Relaxed surfaces of Fe9Co4 (I4/m)

Miller indices refer to the conventional cell with roughly a = 10.2 Å, c = 2.8 Å. A slab's termination, or an adsorbate's site, needn't be the most stable one. Unless it was free, the lattice is the bulk crystal's, which may come from another functional.

A (231) slab (24 Co and 54 Fe atoms, net moment 194.7 μB), relaxed in r2SCAN:
78
Lattice="7.405 0 0 1.3544 10.0568 0 0 0 24.2319" pbc="T T F"
Fe 1.864 1.618 7.099
Fe 6.595 2.363 7.1
Fe 3.919 3.127 7.098
Fe 2.958 5.454 7.112
Fe 7.675 6.211 7.128
Fe 4.961 6.976 7.118
Fe 2.191 7.814 7.083
Fe 6.873 8.607 7.086
Fe 4.173 9.339 7.092
Co 0.017 0.056 7.171
Co 4.677 0.829 7.172
Co 1.095 3.91 7.181
Co 5.775 4.675 7.179
Fe 6.053 0.448 9.086
Fe 3.323 1.203 9.08
Co 0.549 1.979 9.104
Co 5.226 2.747 9.104
Fe 2.451 3.527 9.087
Fe 7.134 4.291 9.102
Fe 4.418 5.06 9.092
Co 1.639 5.84 9.108
Co 6.315 6.61 9.107
Fe 3.532 7.383 9.104
Fe 8.214 8.138 9.117
Fe 5.494 8.907 9.121
Fe 2.731 9.725 9.072
Fe 0 0.005 11.139
Fe 4.678 0.774 11.139
Fe 1.914 1.595 11.093
Fe 6.594 2.367 11.097
Fe 3.874 3.123 11.101
Co 1.094 3.901 11.109
Co 5.766 4.672 11.108
Fe 2.985 5.45 11.111
Fe 7.673 6.214 11.117
Fe 4.959 6.979 11.115
Co 2.179 7.757 11.117
Co 6.855 8.527 11.12
Fe 4.073 9.303 11.131
Co 6.04 0.391 13.123
Fe 3.26 1.169 13.131
Fe 0.54 1.925 13.135
Fe 5.22 2.697 13.139
Fe 2.456 3.518 13.093
Fe 7.134 4.288 13.093
Fe 4.416 5.046 13.101
Co 1.633 5.822 13.111
Co 6.31 6.592 13.115
Fe 3.529 7.37 13.117
Fe 8.22 8.135 13.115
Fe 5.503 8.899 13.121
Co 2.722 9.677 13.123
Fe 0.001 0.002 15.129
Fe 4.684 0.765 15.145
Co 1.908 1.545 15.128
Co 6.585 2.314 15.128
Fe 1.081 3.844 15.146
Fe 2.995 5.442 15.11
Fe 7.68 6.211 15.115
Fe 4.957 6.966 15.128
Co 2.173 7.739 15.125
Co 6.849 8.509 15.124
Fe 4.071 9.289 15.14
Fe 3.812 3.089 15.152
Fe 5.758 4.623 15.159
Co 6.039 0.382 17.051
Fe 3.215 1.165 17.134
Fe 0.539 1.929 17.132
Fe 5.27 2.675 17.132
Co 2.457 3.463 17.06
Co 7.118 4.236 17.061
Fe 4.315 5.01 17.14
Fe 1.616 5.742 17.146
Fe 6.298 6.535 17.148
Fe 3.527 7.373 17.114
Fe 8.218 8.138 17.104
Fe 5.531 8.895 17.12
Co 2.714 9.674 17.053

A (510) slab (24 Co and 54 Fe atoms, net moment 194.4 μB), relaxed in r2SCAN:
78
Lattice="2.8326 0 0 1.4163 26.2061 0 0 0 24.289" pbc="T T F"
Fe 2.833 0.045 7.086
Fe 2.833 3.982 7.095
Fe 2.833 8.126 7.099
Fe 2.833 12.094 7.116
Fe 2.833 16.061 7.128
Fe 1.416 18.123 7.096
Fe 2.833 20.189 7.137
Fe 2.833 24.166 7.14
Co 1.416 2.015 7.186
Fe 1.416 6.051 7.162
Co 1.416 10.094 7.178
Co 1.416 14.09 7.179
Co 1.416 22.176 7.199
Fe 2.833 2.008 9.1
Fe 1.416 4.057 9.136
Co 2.833 6.048 9.13
Fe 1.416 8.039 9.134
Fe 2.833 10.099 9.092
Co 1.416 12.092 9.116
Fe 2.833 14.085 9.097
Fe 2.833 18.172 9.097
Co 1.416 20.165 9.119
Fe 2.833 22.175 9.114
Co 1.416 24.185 9.12
Fe 2.833 26.169 9.119
Fe 1.416 16.136 9.152
Fe 1.416 2.053 11.142
Co 2.833 4.046 11.142
Fe 1.416 6.048 11.144
Co 2.833 8.052 11.134
Fe 2.833 12.086 11.107
Co 2.833 16.124 11.15
Fe 2.833 20.178 11.108
Co 1.416 22.175 11.13
Fe 2.833 24.166 11.118
Fe 2.833 0.008 11.177
Fe 1.416 10.046 11.152
Fe 1.416 14.132 11.164
Fe 1.416 18.12 11.154
Fe 1.416 4.054 13.135
Co 2.833 6.05 13.139
Fe 1.416 8.042 13.125
Fe 1.416 12.129 13.137
Fe 1.416 16.127 13.145
Co 2.833 18.128 13.147
Fe 1.416 20.122 13.147
Fe 2.833 22.166 13.112
Co 1.416 -0.001 13.159
Fe 2.833 1.996 13.181
Fe 2.833 10.088 13.182
Co 2.833 14.122 13.155
Fe 1.416 24.214 13.171
Fe 1.416 6.039 15.137
Fe 0 -0.001 15.175
Co 1.416 2.01 15.17
Fe 2.833 4.002 15.192
Fe 2.833 8.09 15.192
Co 1.416 10.082 15.173
Fe 2.833 12.075 15.197
Fe 1.416 14.136 15.155
Co 2.833 16.126 15.159
Fe 1.416 18.117 15.153
Fe 2.833 20.166 15.189
Fe 1.416 22.211 15.17
Co 2.833 24.195 15.169
Co 1.416 -0.001 17.09
Co 1.416 8.084 17.11
Co 1.416 12.081 17.111
Fe 1.416 16.124 17.127
Co 1.416 20.159 17.103
Fe 1.416 24.214 17.149
Fe 2.833 1.985 17.152
Fe 1.416 4.052 17.193
Fe 2.833 6.114 17.161
Fe 2.833 10.08 17.173
Fe 2.833 14.048 17.19
Fe 2.833 18.192 17.194
Fe 2.833 22.129 17.203

A (310) slab (16 Co and 36 Fe atoms, net moment 130 μB), relaxed in r2SCAN:
52
Lattice="2.8326 0 0 1.4163 16.2524 0 0 0 26.9358" pbc="T T F"
Fe 2.833 1.018 7.2
Co 1.416 2.961 7.435
Fe 2.833 4.943 7.585
Fe 1.416 6.993 7.894
Fe 2.833 9.064 8.097
Co 1.416 11.01 8.405
Fe 2.833 13 8.594
Co 1.416 14.991 8.842
Fe 1.416 0.701 9.112
Fe 2.833 2.746 9.338
Fe 1.416 4.779 9.613
Co 2.833 6.754 9.849
Fe 1.416 8.728 10.106
Fe 2.833 10.778 10.311
Co 1.416 12.755 10.571
Fe 2.833 14.735 10.784
Fe 2.833 0.508 11.144
Fe 1.416 2.538 11.358
Co 2.833 4.52 11.596
Fe 1.416 6.508 11.846
Co 2.833 8.495 12.097
Fe 1.416 10.469 12.356
Fe 2.833 12.499 12.552
Fe 1.416 14.519 12.855
Co 1.416 0.242 13.108
Fe 2.833 2.225 13.372
Fe 1.416 4.276 13.564
Co 2.833 6.259 13.828
Fe 1.416 8.234 14.08
Fe 2.833 10.254 14.384
Fe 1.416 12.284 14.58
Co 2.833 14.259 14.839
Fe 1.416 16.245 15.09
Co 1.416 1.981 15.34
Fe 2.833 3.963 15.578
Fe 1.416 5.993 15.792
Fe 2.833 8.018 16.151
Co 1.416 9.998 16.365
Fe 2.833 11.975 16.624
Fe 1.416 14.025 16.829
Co 2.833 16 17.086
Fe 2.833 1.722 17.323
Fe 1.416 3.755 17.598
Fe 2.833 5.8 17.824
Co 1.416 7.762 18.094
Fe 2.833 9.753 18.342
Co 1.416 11.744 18.53
Fe 2.833 13.689 18.838
Fe 1.416 15.76 19.041
Fe 1.416 1.558 19.351
Co 2.833 3.54 19.5
Fe 1.416 5.483 19.736

A (100) slab (8 Co and 18 Fe atoms, net moment 65.8 μB), relaxed in r2SCAN with the first 10 atoms held:
26
Lattice="2.8326 0 0 0 10.2789 0 0 0 23.975" pbc="T T F"
Fe 0 8.713 10.188
Fe 1.416 6.706 10.64
Co 0 4.747 11.018
Fe 1.416 2.796 11.418
Fe 0 0.774 11.766
Fe 1.416 9.061 12.209
Co 0 7.105 12.591
Fe 1.416 5.139 12.984
Co 0 3.174 13.377
Fe 1.416 1.218 13.758
Fe 0 3.93 7.178
Co 1.416 2.004 7.535
Fe 0 0.016 7.852
Co 1.416 8.352 8.31
Fe 0 6.394 8.544
Fe 1.416 4.389 9.073
Fe 0 2.353 9.417
Co 1.416 0.397 9.818
Fe 0 9.499 14.196
Fe 1.416 7.482 14.547
Co 0 5.516 14.941
Fe 1.416 3.552 15.365
Fe 0 1.526 15.782
Co 1.416 9.859 16.07
Fe 0 7.942 16.543
Fe 1.416 5.886 16.807

A (210) slab (20 Co and 45 Fe atoms, net moment 163.8 μB), relaxed in r2SCAN:
65
Lattice="2.8326 0 0 0 22.9843 0 0 0 25.4555" pbc="T T F"
Fe 0 0.724 7.195
Fe 1.416 9.006 7.358
Fe 0 17.232 7.517
Co 1.416 2.618 7.682
Co 0 10.897 7.855
Fe 1.416 19.265 7.99
Fe 0 4.584 8.141
Fe 1.416 12.838 8.267
Co 0 21.207 8.52
Co 1.416 6.527 8.656
Fe 0 14.834 8.816
Fe 1.416 0.13 9.049
Fe 0 8.431 9.209
Fe 1.416 16.813 9.398
Fe 0 2.145 9.543
Fe 1.416 10.428 9.711
Co 0 18.751 9.901
Co 1.416 4.075 10.059
Fe 0 12.405 10.26
Fe 1.416 20.696 10.402
Fe 0 6.004 10.545
Co 1.416 14.321 10.772
Co 0 22.623 10.985
Fe 1.416 7.956 11.196
Fe 0 16.231 11.346
Fe 1.416 1.556 11.507
Fe 0 9.937 11.686
Fe 1.416 18.237 11.819
Fe 0 3.544 11.981
Co 1.416 11.865 12.196
Co 0 20.16 12.353
Fe 1.416 5.506 12.563
Fe 0 13.791 12.728
Fe 1.416 22.075 12.892
Co 0 7.421 13.102
Co 1.416 15.716 13.26
Fe 0 1.053 13.475
Fe 1.416 9.344 13.637
Fe 0 17.644 13.77
Fe 1.416 3.041 13.948
Fe 0 11.35 14.109
Fe 1.416 19.625 14.26
Co 0 4.958 14.471
Co 1.416 13.261 14.684
Fe 0 21.578 14.91
Fe 1.416 6.885 15.054
Fe 0 15.176 15.195
Co 1.416 0.522 15.396
Co 0 8.83 15.554
Fe 1.416 17.153 15.744
Fe 0 2.452 15.913
Fe 1.416 10.768 16.057
Fe 0 19.15 16.246
Fe 1.416 4.467 16.407
Fe 0 12.747 16.639
Co 1.416 21.055 16.799
Co 0 6.374 16.936
Fe 1.416 14.743 17.188
Fe 0 0.012 17.315
Fe 1.416 8.316 17.466
Co 0 16.684 17.601
Co 1.416 1.979 17.773
Fe 0 10.35 17.939
Fe 1.416 18.576 18.097
Fe 0 3.873 18.26

A (121) slab (20 Co and 45 Fe atoms, net moment 163.7 μB), relaxed in r2SCAN:
65
Lattice="7.405 0 0 0.8126 8.3797 0 0 0 26.0424" pbc="T T F"
Fe 1.261 1.137 7.189
Fe 6.012 1.853 7.375
Fe 3.33 2.574 7.534
Co 0.531 3.326 7.746
Co 5.218 4.057 7.909
Fe 2.385 4.874 8.01
Fe 7.121 5.609 8.209
Fe 4.449 6.327 8.361
Co 1.654 7.121 8.58
Co 6.298 7.84 8.786
Fe 2.747 0.236 8.891
Fe 7.388 0.944 9.164
Fe 4.685 1.696 9.355
Fe 1.913 2.503 9.495
Fe 6.591 3.265 9.701
Fe 3.864 4.003 9.848
Co 1.089 4.757 10.049
Co 5.762 5.502 10.23
Fe 2.984 6.271 10.382
Fe 7.674 7.005 10.587
Fe 4.961 7.745 10.769
Co 1.375 0.12 10.988
Co 6.041 0.865 11.203
Fe 3.26 1.611 11.383
Fe 0.539 2.343 11.574
Fe 5.216 3.094 11.758
Fe 2.453 3.904 11.896
Fe 7.134 4.655 12.084
Fe 4.413 5.385 12.258
Co 1.635 6.136 12.444
Co 6.307 6.883 12.635
Fe 3.529 7.639 12.826
Fe 0 0 13.021
Fe 4.689 0.741 13.216
Co 1.91 1.497 13.408
Co 6.583 2.244 13.598
Fe 3.804 2.995 13.785
Fe 1.084 3.725 13.959
Fe 5.765 4.476 14.147
Fe 3.002 5.285 14.284
Fe 7.679 6.037 14.468
Fe 4.958 6.769 14.659
Co 2.177 7.514 14.84
Co 6.842 8.26 15.054
Fe 3.256 0.635 15.273
Fe 0.543 1.375 15.456
Fe 5.234 2.108 15.661
Co 2.455 2.878 15.812
Co 7.128 3.623 15.994
Fe 4.353 4.377 16.194
Fe 1.626 5.115 16.341
Fe 6.304 5.877 16.548
Fe 3.533 6.684 16.687
Fe 0.83 7.435 16.878
Fe 5.47 8.144 17.151
Co 1.92 0.539 17.257
Co 6.563 1.259 17.463
Fe 3.769 2.053 17.681
Fe 1.097 2.771 17.833
Fe 5.832 3.505 18.033
Co 2.999 4.322 18.134
Co 7.687 5.054 18.297
Fe 4.888 5.806 18.508
Fe 2.206 6.527 18.667
Fe 6.957 7.243 18.853

A (110) slab (8 Co and 18 Fe atoms, net moment 66.9 μB), relaxed in r2SCAN:
26
Lattice="2.8326 0 0 1.4163 7.2683 0 0 0 28.0488" pbc="T T F"
Fe 2.833 2.13 7.129
Fe 1.416 6.734 7.656
Fe 1.416 3.954 8.115
Co 1.416 1.089 8.729
Co 2.833 5.603 9.254
Fe 2.833 2.778 9.835
Fe 1.416 7.262 10.417
Fe 1.416 4.505 10.942
Co 1.416 1.671 11.494
Co 2.833 6.153 12.058
Fe 2.833 3.327 12.615
Fe 2.833 0.555 13.16
Fe 1.416 5.041 13.72
Fe 1.416 2.227 14.329
Fe 2.833 6.714 14.889
Fe 2.833 3.941 15.434
Co 2.833 1.115 15.99
Co 1.416 5.598 16.555
Fe 1.416 2.763 17.107
Fe 1.416 0.006 17.632
Fe 2.833 4.49 18.214
Co 2.833 1.666 18.795
Co 1.416 6.179 19.32
Fe 1.416 3.314 19.934
Fe 1.416 0.534 20.393
Fe 2.833 5.138 20.92
